Relaxed structures: P3121 GeO2(10-11) on I-42d CuAlTe2(110)

3 cells of GeO2(10-11) on 2 of CuAlTe2(110), with [11-2-3] along [1-11]; the film is strained by −0.6% and −2.1% in the plane and +0.9% along its normal. The learned potential PET-MAD placed the film on the substrate, for up to three pairs of terminations. DFT then relaxed up to 6 Å on each side of the interface, with the rest of the substrate held and the rest of the film rigid, and the same atoms of each slab alone.

The interface (18 Al, 18 Cu, 54 Ge, 108 O and 36 Te atoms), relaxed in r2SCAN+rVV10:
234
Lattice="7.3394 0 0 2.5272 13.8676 0 0 0 53.76" pbc="T T F"
Te 7.248 2.566 7.428
Te 4.842 9.5 7.428
Te 2.344 6.087 7.769
Te 7.277 13.021 7.769
Cu 6.935 0.307 8.469
Cu 4.529 7.241 8.469
Al 1.873 3.648 8.561
Al 6.806 10.581 8.561
Cu 6.497 3.397 9.721
Cu 4.091 10.33 9.721
Al 3.651 0.074 9.933
Te 6.152 5.999 9.942
Al 8.584 7.007 9.933
Te 3.746 12.933 9.942
Te 3.84 2.682 9.959
Te 8.774 9.615 9.959
Te 7.397 2.599 12.021
Cu 2.492 3.472 12.003
Te 4.991 9.533 12.021
Cu 7.425 10.406 12.003
Te 2.444 6.05 12.092
Al 4.923 6.899 12.064
Te 7.377 12.984 12.092
Al 9.856 13.833 12.064
Te 3.663 2.569 14.142
Te 8.596 9.503 14.142
Cu 3.67 0 14.18
Al 6.136 3.467 14.18
Te 6.173 6.098 14.218
Cu 1.264 6.934 14.18
Al 3.73 10.401 14.18
Te 3.767 13.032 14.218
Cu 0 0 16.308
Te 7.333 2.569 16.346
Al 2.467 3.467 16.308
Te 2.504 6.098 16.27
Cu 4.933 6.934 16.308
Te 4.926 9.503 16.346
Al 7.4 10.401 16.308
Te 7.437 13.032 16.27
Al 3.67 0 18.435
Cu 6.136 3.467 18.435
Te 6.13 6.036 18.397
Al 1.264 6.934 18.435
Cu 3.73 10.401 18.435
Te 3.724 12.97 18.397
Te 3.707 2.631 18.473
Te 8.64 9.565 18.473
Te 7.445 2.572 20.388
Cu 2.465 3.537 20.48
Al 9.82 13.828 20.548
Te 2.494 6.085 20.595
Al 4.988 6.955 20.618
Te 4.938 9.602 20.619
Te 7.352 12.92 20.583
Cu 7.436 10.299 20.672
Cu 3.495 0.293 22.392
Al 6.095 3.47 22.399
Te 3.576 2.816 22.635
Te 6.288 6.055 22.765
Te 8.561 9.344 22.825
Al 3.608 10.429 22.786
Te 3.66 13.089 22.782
Cu 1.491 6.689 22.907
Te 7.016 13.223 24.481
Cu 6.876 0.053 24.635
Te 7.072 2.643 24.656
Te 2.712 5.21 24.682
Te 4.983 9.249 24.776
Al 7.352 10.736 24.793
Cu 5.232 4.662 24.858
O 8.297 10.869 26.222
Al 1.96 2.814 26.257
O 2.384 6.505 26.308
O 3.567 2.205 26.451
Ge 7.143 0.117 26.931
Ge 5.428 4.815 27.186
O 7.382 8.602 27.329
Ge 4.178 9.475 27.285
O 5.655 13.478 27.342
O 0.922 1.707 27.442
O 1.487 4.111 27.457
Ge 4.064 1.059 27.677
Ge 8.336 10.013 27.709
Ge 2.456 5.639 27.808
O 5.724 0.602 27.92
O 6.684 5.939 27.86
O 4.733 7.953 27.947
O 5.147 10.815 27.856
O 6.02 3.368 28.116
O 2.625 9.512 28.055
O 2.994 12.753 28.066
O 4.013 5.05 28.275
Ge 6.401 7.573 28.328
Ge 4.685 12.443 28.33
Ge 7.67 3.082 28.434
O 7.76 10.882 29.113
O 3.472 1.696 29.214
O 1.786 6.36 29.243
O 0.952 3.363 30.016
O 6.731 8.002 29.991
O 5.115 12.702 30.006
O 7.452 0.856 30.733
O 4.237 10.131 30.728
O 5.868 5.475 30.754
Ge 8.165 10.792 30.807
Ge 4.017 1.555 30.852
Ge 2.404 6.202 30.885
O 3.603 7.428 31.229
O 9.331 12.03 31.238
O 4.768 0.053 31.325
Ge 1.012 2.222 31.334
O 5.193 2.791 31.258
O 3.151 4.691 31.329
Ge 6.748 6.874 31.312
O 8.904 9.296 31.319
Ge 5.134 11.526 31.28
Ge 4.848 4.438 31.696
Ge 3.259 9.073 31.695
Ge 8.983 13.669 31.697
O 6.72 10.978 31.76
O 2.593 1.726 31.855
O 8.321 6.361 31.877
O 7.638 3.076 32.668
O 6.034 7.699 32.668
O 4.43 12.321 32.668
O 6.829 0.195 33.375
O 5.225 4.817 33.375
O 3.621 9.44 33.375
O 4.24 2.353 34.168
O 2.637 6.976 34.168
O 8.372 11.598 34.168
Ge 0.81 3.029 34.34
Ge 6.545 7.651 34.34
Ge 4.941 12.274 34.34
O 1.978 4.294 34.644
O 7.714 8.916 34.644
O 6.11 13.539 34.644
Ge 5.156 3.729 34.736
Ge 3.552 8.352 34.736
Ge 9.288 12.974 34.736
O 1.546 1.536 34.849
O 7.282 6.159 34.849
O 5.678 10.781 34.849
Ge 3.253 1.303 35.145
Ge 1.649 5.926 35.145
Ge 7.385 10.548 35.145
O 6.714 3.194 35.309
O 5.11 7.816 35.309
O 3.506 12.439 35.309
O 4.462 4.548 36.105
O 2.858 9.171 36.105
O 8.593 13.793 36.105
O 3.653 1.666 36.813
O 2.049 6.289 36.813
O 7.784 10.911 36.813
O 1.064 3.825 37.606
O 6.8 8.448 37.606
O 5.196 13.07 37.606
Ge 4.973 4.501 37.778
Ge 3.369 9.123 37.778
Ge 9.104 13.746 37.778
O 0.406 1.143 38.082
O 6.142 5.766 38.082
O 4.538 10.388 38.082
Ge 3.584 0.579 38.174
Ge 1.98 5.201 38.174
Ge 7.715 9.824 38.174
O 5.71 3.008 38.286
O 4.106 7.63 38.286
O 2.501 12.253 38.286
Ge 7.417 2.775 38.583
Ge 5.812 7.398 38.583
Ge 4.208 12.02 38.583
O 5.142 0.043 38.746
O 3.538 4.666 38.746
O 1.934 9.288 38.746
O 2.889 1.397 39.543
O 1.285 6.02 39.543
O 7.021 10.642 39.543
O 7.816 3.138 40.251
O 6.212 7.761 40.251
O 4.608 12.383 40.251
O 6.831 0.674 41.044
O 5.227 5.297 41.044
O 3.623 9.919 41.044
Ge 3.444 1.401 41.182
Ge 1.84 6.024 41.182
Ge 7.575 10.646 41.182
O 4.544 2.708 41.412
O 2.94 7.331 41.412
O 8.675 11.954 41.412
Ge 7.627 2.097 41.625
Ge 6.023 6.719 41.625
Ge 4.419 11.342 41.625
O 2.533 4.558 41.787
O 8.268 9.181 41.787
O 6.664 13.803 41.787
Ge 4.256 4.285 42.106
Ge 2.652 8.908 42.106
Ge 8.387 13.53 42.106
O 1.962 1.598 42.266
O 7.698 6.22 42.266
O 6.094 10.843 42.266
O 6.852 2.999 42.861
O 5.248 7.622 42.861
O 3.644 12.244 42.861
O 6.349 0.198 43.67
O 4.745 4.821 43.67
O 3.141 9.443 43.67
Ge 2.407 1.45 44.214
O 3.757 2.474 44.164
Ge 8.142 6.073 44.214
O 2.153 7.096 44.164
Ge 6.538 10.695 44.214
O 7.888 11.719 44.164
O 1.148 4.422 44.473
O 6.884 9.044 44.473
O 5.279 13.667 44.473
Ge 7.276 3.151 44.577
Ge 5.671 7.773 44.577
Ge 4.067 12.396 44.577
O 0.935 1.793 45.035
O 6.67 6.416 45.035
O 5.066 11.038 45.035
Ge 4.342 3.892 45.185
Ge 2.738 8.515 45.185
Ge 8.473 13.137 45.185
O 5.961 3.31 45.638
O 4.356 7.933 45.638
O 2.752 12.555 45.638
O 3.374 4.587 46.319
O 1.77 9.21 46.319
O 7.505 13.832 46.319

The strained slab of P3121 GeO2(10-11) alone (54 Ge and 108 O atoms), relaxed in r2SCAN+rVV10:
162
Lattice="7.3394 0 0 2.5272 13.8676 0 0 0 33.6" pbc="T T F"
O 4.389 1.902 6.944
O 2.238 10.163 7.159
O 2.624 7.425 7.348
O 1.554 4.57 7.689
O 7.1 9.026 7.718
O 5.825 13.117 7.769
Ge 4.069 0.827 8.139
Ge 3.39 9.098 8.148
O 0.788 1.733 8.238
Ge 2.472 5.99 8.28
O 6.585 6.33 8.349
O 4.655 10.46 8.26
Ge 8.376 10 8.419
O 3.041 12.804 8.611
Ge 0.722 3.427 8.69
Ge 4.703 12.148 8.665
O 6.307 3.629 8.78
Ge 6.248 8.007 8.792
O 3.876 5.074 8.933
O 4.545 7.953 8.867
Ge 7.226 0.476 9.032
Ge 5.566 5.142 9.063
O 5.537 0.375 9.204
O 2.205 9.189 9.499
O 3.204 1.466 9.636
O 7.585 11.031 9.611
O 1.632 6.284 9.812
O 5.114 12.545 10.347
O 1.128 3.532 10.412
O 6.807 8.183 10.459
O 7.449 0.899 11.024
O 5.742 5.528 11.017
Ge 3.935 1.509 11.188
O 4.234 10.066 11.173
Ge 8.099 10.83 11.287
Ge 2.304 6.183 11.396
O 5.105 2.838 11.48
O 9.303 12.102 11.57
Ge 1.062 2.355 11.669
Ge 6.748 6.975 11.68
O 3.486 7.412 11.737
Ge 5.101 11.482 11.697
O 4.709 0.133 11.924
O 3.076 4.704 11.907
O 8.778 9.408 12.041
Ge 4.764 4.41 12.123
Ge 3.153 9.088 12.1
Ge 8.928 13.699 12.106
O 2.561 1.748 12.276
O 6.684 11.035 12.271
O 8.177 6.259 12.353
O 7.623 3.096 13.047
O 6.019 7.719 13.047
O 4.415 12.341 13.047
O 6.815 0.215 13.755
O 5.211 4.837 13.755
O 3.607 9.46 13.755
O 4.226 2.373 14.548
O 2.622 6.996 14.548
O 8.357 11.618 14.548
Ge 0.795 3.049 14.72
Ge 6.53 7.671 14.72
Ge 4.926 12.294 14.72
O 1.964 4.314 15.024
O 7.699 8.936 15.024
O 6.095 13.559 15.024
Ge 5.142 3.749 15.116
Ge 3.538 8.372 15.116
Ge 9.273 12.994 15.116
O 1.532 1.556 15.228
O 7.267 6.179 15.228
O 5.663 10.801 15.228
Ge 3.239 1.323 15.525
Ge 1.635 5.946 15.525
Ge 7.37 10.568 15.525
O 6.7 3.214 15.688
O 5.096 7.836 15.688
O 3.492 12.459 15.688
O 4.447 4.568 16.485
O 2.843 9.191 16.485
O 8.578 13.813 16.485
O 3.638 1.687 17.193
O 2.034 6.309 17.193
O 7.77 10.931 17.193
O 1.05 3.845 17.986
O 6.785 8.468 17.986
O 5.181 13.09 17.986
Ge 4.958 4.521 18.158
Ge 3.354 9.143 18.158
Ge 9.089 13.766 18.158
O 0.392 1.163 18.462
O 6.127 5.786 18.462
O 4.523 10.408 18.462
Ge 3.569 0.599 18.554
Ge 1.965 5.221 18.554
Ge 7.701 9.844 18.554
O 5.695 3.028 18.666
O 4.091 7.651 18.666
O 2.487 12.273 18.666
Ge 7.402 2.795 18.963
Ge 5.798 7.418 18.963
Ge 4.194 12.04 18.963
O 5.128 0.063 19.126
O 3.523 4.686 19.126
O 1.919 9.308 19.126
O 2.875 1.417 19.923
O 1.271 6.04 19.923
O 7.006 10.662 19.923
O 7.802 3.158 20.63
O 6.197 7.781 20.63
O 4.594 12.403 20.63
O 6.817 0.694 21.424
O 5.213 5.317 21.424
O 3.609 9.94 21.424
Ge 3.429 1.421 21.562
Ge 1.825 6.044 21.562
Ge 7.56 10.666 21.562
O 4.529 2.728 21.792
O 2.925 7.351 21.792
O 8.661 11.973 21.792
Ge 7.612 2.117 22.005
Ge 6.008 6.739 22.005
Ge 4.404 11.362 22.005
O 2.518 4.578 22.167
O 8.254 9.201 22.167
O 6.65 13.823 22.167
Ge 4.242 4.305 22.486
Ge 2.637 8.928 22.486
Ge 8.373 13.55 22.486
O 1.948 1.618 22.646
O 7.683 6.24 22.646
O 6.079 10.863 22.646
O 6.838 3.019 23.241
O 5.234 7.641 23.241
O 3.63 12.264 23.241
O 6.334 0.218 24.05
O 4.73 4.841 24.05
O 3.126 9.463 24.05
O 3.743 2.493 24.544
O 2.139 7.116 24.544
O 7.874 11.739 24.544
Ge 2.392 1.47 24.593
Ge 8.127 6.093 24.593
Ge 6.523 10.715 24.593
O 1.134 4.442 24.852
O 6.869 9.064 24.852
O 5.265 13.687 24.852
Ge 7.261 3.171 24.957
Ge 5.657 7.793 24.957
Ge 4.053 12.416 24.957
O 0.92 1.813 25.415
O 6.655 6.436 25.415
O 5.051 11.058 25.415
Ge 4.327 3.912 25.565
Ge 2.723 8.535 25.565
Ge 8.458 13.157 25.565
O 5.946 3.33 26.017
O 4.342 7.953 26.017
O 2.738 12.575 26.017
O 3.36 4.607 26.699
O 1.756 9.23 26.699
O 7.491 13.852 26.699
